Relaxed structures from a DFT study of the reaction Si-N + H2 → Si-H + H-N of one molecule with one Si-N bond in amorphous Si2N2O

They can include metastable forms, forms that only their symmetry keeps from distorting, and reference structures, such as a clean host or a free molecule. Many lattices were held, and may come from another functional. Learned potentials proposed many of the starting structures, and made any amorphous part.

A cell of the film with the gas or its products, at a minimum along the reaction's path (2 H, 44 N, 22 O and 44 Si atoms), relaxed in r2SCAN+rVV10:
112
Lattice="11.0211 -0.1372 0.0608 -0.1372 10.9211 0.0347 0.0607 0.0347 10.7902" pbc="T T T"
Si 1.69 1.782 0.308
N 10.319 7.378 0.25
N 6.544 2.1 0.439
Si 2.275 8.058 0.419
Si 9.208 6.163 0.773
O 5.819 7.002 0.844
N 2.976 0.774 0.903
Si 5.593 3.525 0.906
N 9.729 4.458 0.966
N 3.068 6.591 0.964
Si 6.227 0.535 1.156
O 9.802 9.869 1.207
O 1.169 2.911 1.329
H 9.086 1.632 1.39
Si 10.628 8.5 1.48
N 1.33 8.812 1.585
H 8.752 2.229 1.668
Si 0.018 3.908 1.854
O 7.503 -0.004 2.008
N 4.479 2.807 2.055
N 8.251 6.778 2.149
N 6.038 4.745 2.175
O 0.924 5.216 2.206
Si 6.546 6.414 2.188
O 5.08 0.198 2.251
Si 3.845 1.254 2.317
Si 2.391 5.894 2.426
O 0.702 0.737 2.855
N 10.505 7.907 3.05
Si 4.779 4.073 3.158
O 3.451 4.962 3.193
N 10.316 2.93 3.255
Si 1.178 8.41 3.259
O 6.008 7.18 3.554
Si 7.556 0.063 3.653
N 2.009 6.993 3.712
Si 9.22 7.031 3.685
Si 10.565 1.31 3.888
N 3.386 0.916 3.956
O 7.728 3.28 3.982
O 9.355 5.444 4.028
Si 1.738 0.466 4.136
N 9.203 0.225 4.228
Si 9.22 3.844 4.164
N 1.473 9.668 4.348
N 6.315 1.058 4.376
N 7.246 9.445 4.475
O 5.222 3.588 4.639
Si 5.98 8.319 4.739
Si 4.813 0.261 4.874
Si 6.56 2.679 4.927
N 4.614 9.412 4.937
N 0.695 1.437 5.149
N 9.147 7.903 5.286
Si 8.734 9.629 5.291
Si 1.813 6.456 5.357
O 9.642 3.537 5.68
O 2.591 5.086 5.746
N 0.164 6.294 5.942
Si 1.591 9.298 5.992
N 5.501 7.413 6.241
N 2.469 7.822 6.193
Si 4.096 8.382 6.252
Si 10.318 7.554 6.545
N 4.868 0.7 6.568
N 6.899 2.776 6.603
Si 10.331 4.708 6.607
O 2.311 10.633 6.562
Si 0.813 2.135 6.707
N 0.11 9.211 6.731
O 8.829 10.132 6.855
N 0.595 3.869 7.068
Si 2.293 4.142 7.061
N 2.491 2.402 7.153
N 8.784 5.135 7.372
Si 5.839 1.749 7.511
Si 3.615 10.741 7.549
Si 7.448 4.05 7.664
Si 10.239 10.264 7.714
N 10.823 1.05 7.794
Si 5.864 6.784 7.849
N 4.038 9.143 7.784
N 6.064 5.085 7.9
O 3.242 4.786 8.223
N 10.061 7.205 8.223
O 7.323 7.41 8.245
N 4.818 2.72 8.504
Si 8.601 6.439 8.528
O 6.759 0.931 8.568
Si 3.226 2.124 8.673
Si 4.762 4.387 8.784
N 3.419 0.464 9.021
N 4.59 6.96 9.145
Si 3.409 8.244 9.069
N 7.912 3.308 9.189
Si 10.462 1.745 9.342
N 10.332 9.599 9.315
O 10.461 3.351 9.512
N 1.68 7.886 9.54
Si 10.971 7.964 9.468
Si 7.525 1.753 9.747
O 2.398 2.75 9.907
N 9.021 0.943 9.987
Si 9.148 4.13 10.145
N 8.533 5.741 10.072
N 0.409 1.055 10.448
N 4.974 4.63 10.495
N 3.567 9.076 10.582
Si 3.81 10.735 10.58
Si 10.019 10.689 10.605
O 5.47 10.755 10.706
Si 4.651 6.315 10.819

A cell of the film after the reaction (2 H, 44 N, 22 O and 44 Si atoms), relaxed in r2SCAN+rVV10:
112
Lattice="11.0211 -0.1372 0.0608 -0.1372 10.9211 0.0347 0.0607 0.0347 10.7902" pbc="T T T"
Si 4.579 6.371 0.066
Si 1.788 1.837 0.338
N 10.276 7.338 0.252
Si 2.242 8.009 0.431
N 7.049 1.491 0.492
H 7.092 3.744 0.75
Si 9.161 6.111 0.758
N 3.089 0.846 0.911
N 9.689 4.395 0.931
O 5.814 7.14 0.85
N 3.06 6.585 1.025
H 7.747 1.93 1.096
Si 5.689 3.918 1.068
Si 6.365 0.111 1.17
O 9.838 9.877 1.158
O 1.217 2.95 1.357
Si 10.592 8.474 1.473
N 1.292 8.784 1.566
Si -0.027 3.875 1.82
N 4.76 2.824 2.079
O 5.149 0.101 2.238
O 0.796 5.242 2.178
N 8.223 6.763 2.157
O 7.368 10.482 2.245
Si 4.04 1.284 2.285
Si 6.483 6.614 2.258
N 5.754 5.077 2.398
Si 2.305 5.826 2.425
O 0.706 0.717 2.797
N 10.175 2.824 3.134
N 10.486 7.919 3.06
O 3.167 4.683 3.179
Si 1.176 8.397 3.24
Si 4.663 4.092 3.258
O 6.056 7.453 3.583
N 1.996 6.959 3.699
Si 9.224 7.01 3.692
Si 7.571 -0.001 3.797
N 3.456 0.953 3.9
Si 10.579 1.27 3.864
Si 1.799 0.485 4.037
O 7.643 3.389 4.009
O 9.401 5.415 3.988
Si 9.187 3.818 4.119
N 9.245 0.195 4.303
N 1.534 9.682 4.287
N 6.322 1.079 4.375
O 5.134 3.569 4.721
N 7.24 9.528 4.811
Si 4.817 0.286 4.9
Si 5.994 8.406 4.888
Si 6.517 2.7 4.951
N 4.594 9.445 5.005
N 0.782 1.476 5.065
N 9.165 7.875 5.305
Si 1.825 6.448 5.354
Si 8.8 9.621 5.422
O 9.704 3.501 5.607
O 2.66 5.123 5.775
N 0.184 6.258 5.937
Si 1.619 9.316 5.932
N 2.464 7.828 6.164
N 5.482 7.416 6.297
Si 4.073 8.381 6.287
Si 10.354 7.523 6.539
O 2.314 10.655 6.536
N 4.868 0.719 6.595
Si 0.941 2.122 6.644
N 6.898 2.76 6.623
Si 10.367 4.656 6.576
N 0.142 9.189 6.666
N 0.66 3.844 7.024
O 8.921 10.128 6.977
N 2.595 2.427 7.147
Si 2.36 4.157 7.07
N 8.819 5.064 7.371
Si 5.866 1.725 7.555
Si 3.598 10.754 7.554
Si 7.466 4.002 7.704
Si 10.38 10.242 7.739
N 11.024 1.013 7.757
N 3.978 9.15 7.805
Si 5.879 6.78 7.892
N 6.106 5.075 7.97
O 3.307 4.78 8.246
N 10.079 7.186 8.213
O 7.361 7.39 8.225
O 6.792 0.817 8.538
Si 8.626 6.397 8.501
N 4.895 2.703 8.611
Si 3.283 2.143 8.697
Si 4.807 4.385 8.866
N 3.426 0.476 9.033
Si 3.38 8.23 9.081
N 7.931 3.177 9.198
N 4.611 7.005 9.169
Si 10.641 1.735 9.283
N 10.553 9.557 9.317
Si -0.015 8.019 9.419
O 10.502 3.336 9.474
N 1.693 7.741 9.552
Si 7.709 1.532 9.664
N 9.242 0.847 9.8
O 2.45 2.805 9.914
N 8.531 5.682 10.032
Si 9.148 4.065 10.108
N 0.547 1.076 10.451
N 4.931 4.733 10.559
N 3.473 9.076 10.584
Si 3.809 10.719 10.585
Si 10.203 10.672 10.568
O 5.46 10.586 10.687

A cell of the film with the gas or its products, at a minimum along the reaction's path (2 H, 44 N, 22 O and 44 Si atoms), relaxed in r2SCAN+rVV10:
112
Lattice="11.2643 -0.0167 0.0338 -0.0167 10.9049 0.0564 0.0338 0.0564 10.6655" pbc="T T T"
Si 6.062 7.425 0.15
N 0.924 2.73 0.232
N 2.377 8.011 0.302
Si 0.924 8.932 0.347
Si 8.79 5.942 0.429
O 1.691 5.337 0.538
Si 0.412 1.073 0.564
N 7.094 6.23 0.823
H 9.887 9.511 0.808
N 6.51 10.692 0.931
N 3.469 3.278 0.983
Si 1.844 3.832 1.14
Si 4.993 9.812 1.075
N 1.294 10.508 1.071
Si 6.536 4.682 1.193
Si 1.881 6.753 1.335
O 5.351 8.236 1.386
H 10.283 9.406 1.434
O 5.691 2.248 1.609
N 0.376 7.638 1.609
O 10.64 1.043 1.839
N 9.643 5.656 1.891
O 7.667 3.927 2.019
Si 6.71 1.023 2.051
O 8.235 1.547 2.139
O 5.144 4.827 2.128
N 4.013 10.597 2.183
Si 4.498 3.09 2.281
Si 2.339 10.408 2.476
O 1.404 3.954 2.727
N 2.897 6.435 2.715
Si 10.496 6.915 2.737
Si 9.434 0.712 2.848
Si 8.819 4.555 2.947
O 8.708 10.15 2.933
Si 4.445 5.951 3.29
O 9.183 7.708 3.325
O 2.177 8.986 3.306
N 6.056 0.69 3.523
N 10.066 3.602 3.512
O 2.405 0.656 3.56
Si 4.185 0.665 3.656
N 4.159 2.495 3.778
Si 0.313 4.388 3.872
Si 2.99 7.736 3.906
N 4.723 7.481 3.999
Si 8.437 8.967 4.015
N 0.073 6.15 4.125
O 7.895 5.115 4.171
N 9.904 0.992 4.485
N 4.959 4.957 4.551
N 6.82 9.114 4.667
Si 10.175 2.613 4.902
Si 6.282 10.756 4.988
Si 4.718 3.367 5.118
Si 6.591 5.034 5.14
N 4.521 10.8 5.237
N 0.396 3.419 5.348
Si 5.764 7.929 5.312
N 2.379 7.266 5.437
N 9.325 9.374 5.352
N 6.35 3.376 5.749
Si 0.748 6.795 5.672
Si 9.198 0.1 5.841
N 6.738 6.593 5.922
N 7.475 0.634 6.031
N 9.071 2.799 6.14
O 3.653 3.191 6.309
Si 7.462 2.32 6.524
N 4.618 8.474 6.535
Si 3.773 10.06 6.562
O 0.9 5.548 6.717
N 0.136 8.059 6.718
Si 9.87 8.793 6.814
O 2.128 9.941 6.779
Si 3.399 7.267 6.854
Si 0.645 3.971 6.957
O 8.915 5.319 7.089
N 3.898 5.725 7.318
Si 7.749 6.463 7.319
N 10.095 10.508 7.329
Si 9.189 3.755 7.537
Si 3.318 4.053 7.644
O 4.202 0.152 7.707
N 8.655 7.915 7.738
Si 1.294 8.884 7.796
N 1.812 3.35 8.069
N 7.758 3.014 8.179
N 10.707 3.585 8.197
N 2.641 7.942 8.276
N 6.707 5.663 8.473
Si 4.972 5.678 8.687
O 6.514 0.174 8.925
N 4.323 4.083 8.973
Si 10.456 10.613 8.995
Si 4.883 0.173 9.134
Si 0.551 2.74 9.187
Si 7.288 4.223 9.277
N 0.408 9.349 9.289
Si 8.636 8.354 9.401
N 11.166 1.114 9.588
Si 3.554 8.192 9.73
N 9.008 10.04 9.761
O 4.487 1.552 9.873
N 4.746 6.927 9.853
N 7.067 8.563 9.978
O 8.687 4.701 10.072
N 4.345 9.733 10.112
Si 7.321 10.271 10.137
Si 4.617 3.096 10.285
O 9.448 7.254 10.293
N 6.181 3.845 10.502

A cell of the film after the reaction (2 H, 44 N, 22 O and 44 Si atoms), relaxed in r2SCAN+rVV10:
112
Lattice="11.2643 -0.0167 0.0338 -0.0167 10.9049 0.0564 0.0338 0.0564 10.6655" pbc="T T T"
Si 6.04 7.431 0.162
N 0.828 2.872 0.252
N 2.166 8.103 0.268
O 1.719 5.417 0.537
Si 8.756 5.929 0.499
Si 0.401 1.208 0.573
H 10.936 9.135 0.574
N 7.057 6.227 0.861
N 6.527 10.695 0.918
N 1.515 10.796 0.923
N 3.423 3.274 0.968
Si 1.824 3.911 1.144
Si 5.016 9.826 1.082
Si 6.489 4.679 1.211
H 11.119 7.961 1.34
Si 1.798 6.822 1.38
O 5.345 8.25 1.399
O 5.641 2.23 1.569
O 10.708 0.971 1.886
Si 6.715 1.045 2.018
N 9.539 5.567 1.976
N 0.305 7.388 2.015
O 8.276 1.471 2.076
O 7.56 3.853 2.062
O 5.087 4.829 2.13
N 4.081 10.632 2.201
Si 4.468 3.097 2.261
Si 2.396 10.504 2.415
O 1.388 4 2.743
N 2.883 6.496 2.699
Si 9.45 0.624 2.821
O 8.834 10.009 2.852
Si 8.747 4.425 2.982
Si 10.364 6.703 2.998
O 2.198 9.063 3.226
Si 4.413 5.982 3.293
O 2.44 0.718 3.53
N 6.107 0.763 3.518
N 10.045 3.518 3.521
O 9.065 7.555 3.497
Si 4.217 0.714 3.65
N 4.173 2.532 3.775
Si 0.287 4.3 3.922
Si 2.969 7.801 3.88
N 4.707 7.513 3.985
Si 8.421 8.936 4.017
O 7.875 5.008 4.228
N 11.235 5.984 4.343
N 9.824 0.947 4.477
N 4.937 4.996 4.562
N 6.797 9.152 4.613
Si 10.13 2.55 4.923
Si 6.291 10.795 4.966
Si 4.672 3.409 5.13
Si 6.559 5.044 5.175
N 4.559 10.865 5.227
Si 5.765 7.955 5.278
N 0.367 3.333 5.382
N 2.358 7.288 5.413
N 9.253 9.366 5.379
Si 0.742 6.767 5.716
Si 9.119 0.095 5.842
N 6.281 3.396 5.809
N 6.739 6.625 5.914
N 7.423 0.645 6.06
N 9.023 2.789 6.149
O 3.563 3.262 6.287
N 4.632 8.499 6.494
O 2.171 9.976 6.548
Si 3.814 10.084 6.509
Si 7.408 2.332 6.551
N 0.134 8.096 6.683
O 0.952 5.527 6.754
Si 3.402 7.308 6.83
Si 9.853 8.816 6.828
Si 0.623 3.955 6.963
O 8.864 5.329 7.079
N 3.865 5.768 7.338
Si 7.728 6.494 7.333
N 10.022 10.563 7.306
Si 9.148 3.772 7.527
Si 1.346 9.006 7.615
O 4.17 0.112 7.722
Si 3.264 4.096 7.654
N 8.688 7.905 7.792
N 1.776 3.356 8.099
N 7.725 3.041 8.196
N 10.664 3.644 8.19
N 2.649 8.052 8.222
N 6.674 5.705 8.492
Si 4.932 5.707 8.707
O 6.514 0.123 8.923
Si 10.436 10.725 8.944
N 4.286 4.106 8.971
N 0.581 9.67 9.011
Si 4.88 0.154 9.138
Si 0.484 2.829 9.212
Si 7.256 4.255 9.29
Si 8.681 8.341 9.464
N 11.058 1.233 9.627
Si 3.477 8.215 9.747
O 4.504 1.561 9.835
N 9.065 10.027 9.788
N 4.683 6.952 9.888
N 7.095 8.546 10.009
O 8.649 4.716 10.107
N 4.315 9.735 10.143
Si 7.358 10.258 10.141
Si 4.585 3.1 10.272
O 9.47 7.242 10.394
N 6.138 3.872 10.502
Si 1.061 9.443 10.675

A cell of the film with the gas or its products, at a minimum along the reaction's path (2 H, 44 N, 22 O and 44 Si atoms), relaxed in r2SCAN+rVV10:
112
Lattice="11.0211 -0.1372 0.0608 -0.1372 10.9211 0.0347 0.0607 0.0347 10.7902" pbc="T T T"
Si 1.748 1.787 0.301
N 10.337 7.412 0.268
N 6.583 2.171 0.442
Si 2.302 8.098 0.42
Si 9.226 6.193 0.771
O 5.845 7.049 0.84
N 3.045 0.791 0.9
Si 5.618 3.58 0.907
N 9.754 4.489 0.951
N 3.093 6.628 0.967
Si 6.308 0.609 1.175
O 9.845 9.914 1.236
O 1.19 2.918 1.303
Si 10.659 8.537 1.49
N 1.362 8.85 1.59
Si 0.032 3.91 1.823
O 7.618 0.154 2.022
N 4.507 2.849 2.051
N 6.048 4.796 2.178
O 0.949 5.205 2.217
Si 6.566 6.459 2.187
N 8.273 6.808 2.15
O 5.162 0.255 2.267
Si 3.901 1.286 2.316
Si 2.406 5.916 2.423
O 0.758 0.763 2.85
N 10.538 7.942 3.057
N 10.251 2.881 3.153
Si 4.798 4.109 3.162
O 3.465 4.988 3.197
Si 1.211 8.447 3.264
O 6.025 7.225 3.548
Si 7.615 0.121 3.666
N 2.034 7.021 3.707
Si 9.259 7.051 3.678
Si 10.6 1.316 3.871
N 3.436 0.949 3.952
O 7.725 3.367 3.984
O 9.432 5.458 3.978
Si 1.788 0.504 4.138
Si 9.24 3.86 4.111
N 9.258 0.238 4.25
N 6.369 1.104 4.385
N 7.283 9.482 4.449
N 1.504 9.705 4.354
O 5.232 3.617 4.644
Si 6.011 8.365 4.729
Si 4.865 0.304 4.871
Si 6.585 2.729 4.931
N 4.65 9.456 4.933
N 0.736 1.485 5.137
N 9.176 7.919 5.285
Si 8.764 9.644 5.284
Si 1.848 6.49 5.355
O 9.715 3.571 5.617
O 2.622 5.12 5.753
N 0.201 6.33 5.933
Si 1.624 9.348 6
N 5.535 7.462 6.235
N 2.498 7.863 6.189
Si 4.125 8.424 6.243
Si 10.357 7.587 6.543
O 2.392 10.679 6.536
N 4.939 0.742 6.562
N 6.951 2.82 6.598
Si 10.369 4.738 6.574
Si 0.836 2.16 6.711
N 0.137 9.259 6.742
O 8.829 10.139 6.851
N 0.622 3.896 7.06
Si 2.32 4.17 7.065
N 2.517 2.426 7.176
N 8.825 5.17 7.343
Si 5.901 1.793 7.516
Si 3.695 10.787 7.544
Si 7.487 4.097 7.652
Si 10.221 10.288 7.728
N 10.813 1.082 7.793
Si 5.904 6.839 7.84
N 4.062 9.176 7.781
N 6.111 5.143 7.89
O 3.269 4.822 8.224
N 10.1 7.231 8.216
O 7.365 7.458 8.234
N 4.883 2.799 8.473
Si 8.636 6.473 8.509
O 6.82 0.985 8.585
Si 3.312 2.175 8.675
H 1.485 10.024 8.657
Si 4.804 4.457 8.772
N 3.63 0.543 9.023
H 1.418 10.688 8.967
N 4.617 6.995 9.138
Si 3.426 8.272 9.06
N 7.967 3.357 9.171
N 10.222 9.613 9.336
Si 10.507 1.783 9.355
O 10.525 3.39 9.515
Si 10.964 7.996 9.484
N 1.686 7.9 9.555
Si 7.569 1.823 9.766
O 2.468 2.764 9.916
N 9.07 1.05 10.086
Si 9.199 4.17 10.128
N 8.571 5.779 10.056
N 0.482 1.044 10.411
N 5.008 4.678 10.488
N 3.586 9.12 10.561
Si 10.026 10.733 10.632
Si 3.916 10.767 10.583
Si 4.677 6.357 10.819
O 5.574 10.761 10.752

A cell of the film with the gas or its products, at a minimum along the reaction's path (2 H, 44 N, 22 O and 44 Si atoms), relaxed in r2SCAN+rVV10:
112
Lattice="11.0211 -0.1372 0.0608 -0.1372 10.9211 0.0347 0.0607 0.0347 10.7902" pbc="T T T"
N 10.337 7.406 0.204
Si 1.823 1.694 0.3
Si 2.289 8.064 0.389
N 6.659 2.129 0.459
H 1.105 10.544 0.519
Si 9.189 6.229 0.72
O 5.808 7.028 0.823
Si 5.669 3.547 0.907
N 9.685 4.507 0.893
N 3.057 6.576 0.924
N 3.167 0.761 0.951
O 0.952 2.82 1.051
O 9.742 9.862 1.103
Si 6.357 0.563 1.162
Si 10.606 8.534 1.439
N 1.332 8.827 1.545
Si 10.976 3.731 1.791
O 7.68 0.14 2.002
N 4.582 2.812 2.07
N 8.258 6.825 2.115
N 6.081 4.78 2.168
O 0.97 5.081 2.15
Si 6.556 6.452 2.157
O 5.254 0.196 2.293
Si 4.008 1.243 2.346
Si 2.39 5.852 2.384
O 0.797 0.74 2.796
N 10.512 7.945 3.013
N 10.238 2.845 3.107
Si 4.835 4.098 3.16
O 3.484 4.96 3.162
Si 1.193 8.414 3.22
O 6.008 7.202 3.519
Si 7.636 0.096 3.645
Si 9.248 7.025 3.634
N 1.982 6.96 3.663
Si 10.626 1.281 3.817
O 9.451 5.428 3.903
N 3.491 0.918 3.965
O 7.731 3.345 3.981
Si 1.832 0.472 4.077
Si 9.25 3.835 4.08
N 9.291 0.191 4.217
N 1.541 9.676 4.303
N 6.4 1.073 4.405
N 7.282 9.448 4.403
O 5.256 3.607 4.651
Si 6.006 8.334 4.704
Si 4.905 0.266 4.899
Si 6.601 2.702 4.936
N 4.656 9.429 4.926
N 0.793 1.467 5.061
N 9.159 7.867 5.24
Si 8.763 9.594 5.237
Si 1.84 6.451 5.33
O 9.723 3.558 5.588
O 2.642 5.1 5.757
N 0.197 6.294 5.922
Si 1.615 9.323 5.957
N 2.483 7.837 6.145
N 5.505 7.399 6.184
Si 4.114 8.381 6.214
Si 10.343 7.561 6.497
N 4.976 0.675 6.602
Si 0.88 2.11 6.636
N 6.978 2.769 6.603
Si 10.37 4.706 6.567
N 0.104 9.251 6.647
O 2.362 10.635 6.566
O 8.778 10.083 6.804
N 0.651 3.843 6.994
Si 2.347 4.12 7.056
N 2.533 2.373 7.202
N 8.8 5.163 7.309
Si 5.978 1.712 7.549
Si 3.683 10.729 7.547
N 10.739 1.085 7.641
Si 7.465 4.087 7.625
Si 10.189 10.292 7.635
Si 5.863 6.796 7.799
N 4.076 9.123 7.755
N 6.079 5.103 7.853
O 7.32 7.451 8.147
O 3.295 4.734 8.233
N 10.074 7.241 8.175
N 4.933 2.7 8.492
Si 8.6 6.494 8.458
O 6.966 0.944 8.616
Si 3.352 2.101 8.694
Si 4.83 4.367 8.778
N 3.556 0.442 9.032
Si 3.432 8.254 9.048
Si 10.519 2.07 9.069
N 4.597 6.955 9.114
N 7.844 3.396 9.195
O 10.313 3.687 9.219
N 10.26 9.654 9.232
Si 10.961 8.026 9.421
H 0.83 2.242 9.487
N 1.684 7.956 9.506
Si 7.677 1.834 9.792
O 2.689 2.709 10.032
N 8.466 5.864 10.031
N 9.33 1.23 10.079
Si 9.068 4.264 10.085
N 5.038 4.636 10.484
N 3.619 9.063 10.576
Si 3.942 10.714 10.599
Si 10.155 10.761 10.553
N 0.896 0.418 10.719
O 5.601 10.732 10.738
Si 4.663 6.315 10.789

A cell of the film after the reaction (2 H, 44 N, 22 O and 44 Si atoms), relaxed in r2SCAN+rVV10:
112
Lattice="11.0211 -0.1372 0.0608 -0.1372 10.9211 0.0347 0.0607 0.0347 10.7902" pbc="T T T"
N 10.321 7.426 0.242
Si 1.846 1.747 0.34
Si 2.301 8.059 0.416
N 6.657 2.131 0.471
Si 9.184 6.228 0.759
O 5.814 7.014 0.842
Si 5.659 3.535 0.91
N 3.067 6.568 0.941
N 3.064 0.705 0.99
N 9.66 4.517 0.971
O 0.866 2.777 1.061
Si 6.334 0.571 1.165
O 9.868 9.941 1.166
Si 10.655 8.552 1.464
N 1.362 8.819 1.577
Si 10.949 3.734 1.837
O 7.644 0.099 2.006
N 4.541 2.794 2.057
N 8.244 6.827 2.148
N 6.065 4.759 2.181
O 0.993 5.049 2.157
Si 6.547 6.433 2.184
O 5.216 0.19 2.279
Si 3.966 1.225 2.361
Si 2.397 5.844 2.401
O 0.785 0.747 2.819
N 10.516 7.945 3.03
N 10.23 2.841 3.148
Si 4.818 4.069 3.166
O 3.48 4.946 3.182
Si 1.2 8.404 3.245
O 5.986 7.182 3.543
Si 7.623 0.073 3.653
N 1.985 6.948 3.681
Si 9.25 7.024 3.652
Si 10.613 1.277 3.858
O 9.45 5.425 3.926
N 3.474 0.908 3.984
O 7.715 3.341 3.993
Si 1.813 0.467 4.109
Si 9.233 3.833 4.109
N 9.274 0.18 4.234
N 1.53 9.668 4.326
N 6.387 1.055 4.41
N 7.276 9.428 4.418
O 5.237 3.571 4.653
Si 5.997 8.321 4.723
Si 4.893 0.257 4.92
Si 6.593 2.686 4.949
N 4.65 9.421 4.945
N 0.776 1.454 5.101
Si 1.845 6.447 5.349
N 9.16 7.856 5.262
Si 8.754 9.579 5.257
O 9.694 3.548 5.616
O 2.669 5.109 5.764
N 0.202 6.285 5.937
Si 1.61 9.311 5.977
N 5.509 7.405 6.216
N 2.488 7.832 6.166
Si 4.115 8.384 6.243
Si 10.344 7.542 6.52
N 4.968 0.666 6.625
N 6.973 2.76 6.615
Si 10.379 4.688 6.579
O 2.351 10.63 6.576
Si 0.878 2.094 6.695
N 0.106 9.224 6.678
O 8.774 10.057 6.828
N 0.665 3.844 6.973
Si 2.361 4.112 7.042
N 2.572 2.373 7.18
N 8.826 5.138 7.349
Si 5.978 1.704 7.563
Si 3.658 10.739 7.566
N 10.792 1.01 7.7
Si 7.482 4.067 7.65
Si 10.189 10.265 7.652
Si 5.876 6.782 7.818
N 4.064 9.135 7.783
N 6.088 5.089 7.859
O 3.301 4.714 8.241
N 10.082 7.224 8.201
O 7.336 7.423 8.179
N 4.938 2.683 8.519
Si 8.616 6.464 8.492
O 6.963 0.937 8.625
Si 3.34 2.131 8.714
Si 4.841 4.355 8.785
H 1.079 2.585 8.913
N 3.463 0.448 9.055
N 4.604 6.949 9.129
Si 3.436 8.243 9.066
Si 10.77 1.946 9.217
N 7.856 3.394 9.216
N 10.272 9.629 9.268
O 10.368 3.546 9.433
N 1.684 7.955 9.536
Si 10.96 8 9.453
H 1.295 0.211 9.637
Si 7.69 1.827 9.796
N 9.289 1.202 10.114
O 2.771 2.733 10.115
Si 9.089 4.22 10.14
N 8.498 5.835 10.061
N 0.751 0.773 10.3
N 5.044 4.632 10.49
N 3.624 9.055 10.591
Si 3.899 10.709 10.616
Si 10.072 10.753 10.552
O 5.549 10.776 10.729
Si 4.67 6.305 10.803

A cell of the film with the gas or its products, at a minimum along the reaction's path (2 H, 44 N, 22 O and 44 Si atoms), relaxed in r2SCAN+rVV10:
112
Lattice="10.8818 0.0427 0.0285 0.0427 10.5321 -0.1121 0.0285 -0.1121 10.9284" pbc="T T T"
Si 1.673 7.902 -0.079
Si 2.845 0.207 0.088
Si 0.704 2.433 0.285
N 9.237 5.29 0.27
Si 7.178 0.078 0.638
Si 8.871 3.568 0.57
Si 2.273 5.054 0.661
Si 5.212 6.071 0.776
N 6.861 6.459 1.347
N 4.717 7.681 1.275
N 3.894 5.085 1.384
Si 8.562 6.306 1.539
N 9.37 7.907 1.497
O 6.789 9.43 1.512
N 3.484 0.051 1.635
O 7.26 1.379 1.573
N 1.886 7.994 1.625
Si 3.457 8.78 1.706
N 0.861 2.489 1.907
O 1.293 5.431 1.911
Si 6.263 7.963 1.937
N 8.95 3.06 2.281
Si 1.453 6.811 2.758
Si 7.744 2.006 2.978
Si 10.56 2.904 2.987
O 10.922 9.771 2.993
Si 3.775 5.268 3.13
O 8.786 5.786 3.106
Si 10.023 8.43 3.059
Si 3.417 0.262 3.356
N 3.823 9.132 3.407
N 6.54 7.992 3.617
N 2.853 6.623 3.708
N 0.044 7.077 3.695
N 5.344 5.403 3.774
O 1.954 0.658 3.88
N 2.929 4.008 3.859
N 7.251 0.493 3.985
O 10.331 1.639 4.072
N 6.734 2.875 4.083
N 10.866 4.261 4.074
Si 0.422 0.307 4.207
Si 9.979 5.725 4.249
O 8.915 8.824 4.173
N 4.369 1.36 4.316
Si 7.401 9.359 4.251
Si 3.42 7.986 4.552
Si 6.079 6.716 4.66
Si 6.048 1.432 4.76
Si 6.069 4.254 4.836
Si 3.546 2.799 4.896
Si 1.483 4.213 4.871
N 6.918 5.549 5.627
N 4.698 7.252 5.631
N 2.036 2.823 5.708
O 6.759 9.237 5.728
H 4.291 6.317 5.812
N 0.41 10.328 5.763
N 4.864 3.488 5.891
N 2.676 8.7 5.854
O 1.265 5.447 5.962
N 9.546 5.846 6.015
O 9.155 1.258 6.454
O 7.959 3.489 6.539
N 6.301 1.283 6.626
Si 1.27 9.104 6.619
Si 8.147 5.119 6.741
Si 0.109 6.158 6.899
O 0.378 7.771 6.993
Si 6.288 10.017 7.045
Si 10.586 0.854 7.102
Si 7.92 2.012 7.132
H 2.919 6.732 7.121
Si 3.773 7.982 7.101
Si 5.04 2.531 7.314
Si 2.077 2.691 7.371
N 4.672 9.646 7.371
N 3.529 1.74 7.578
O 0.623 2.026 7.701
O 6.561 7.188 7.962
O 2.232 4.14 8.105
N 7.616 9.652 8.101
N 1.952 9.843 8.095
Si 3.476 0.13 8.249
N 10.249 -0.022 8.543
N 8.046 5.102 8.522
N 10.812 5.543 8.58
N 5.828 3.127 8.709
O 4.043 7.583 8.706
N 8.063 1.666 8.777
Si 7.517 8.168 8.902
Si 8.67 0.104 9.096
Si 5.456 7.149 9.221
Si 1.392 4.897 9.3
Si 0.761 10.108 9.37
Si 6.685 4.491 9.466
Si 9.319 5.786 9.511
N 8.884 7.469 9.647
O 3.853 0.492 9.798
Si 6.762 2.106 9.788
N 5.528 5.647 10.014
O 6.305 8.302 10.037
N 2.04 6.178 10.33
N 0.34 8.674 10.293
O 6.28 0.688 10.415
N 1.336 0.769 10.577
N 1.565 3.746 10.591
O 2.892 8.943 10.634
N 8.694 10.024 10.625
O 10.028 2.571 10.697
N 7.3 3.425 10.743
Si 9.596 8.526 10.846
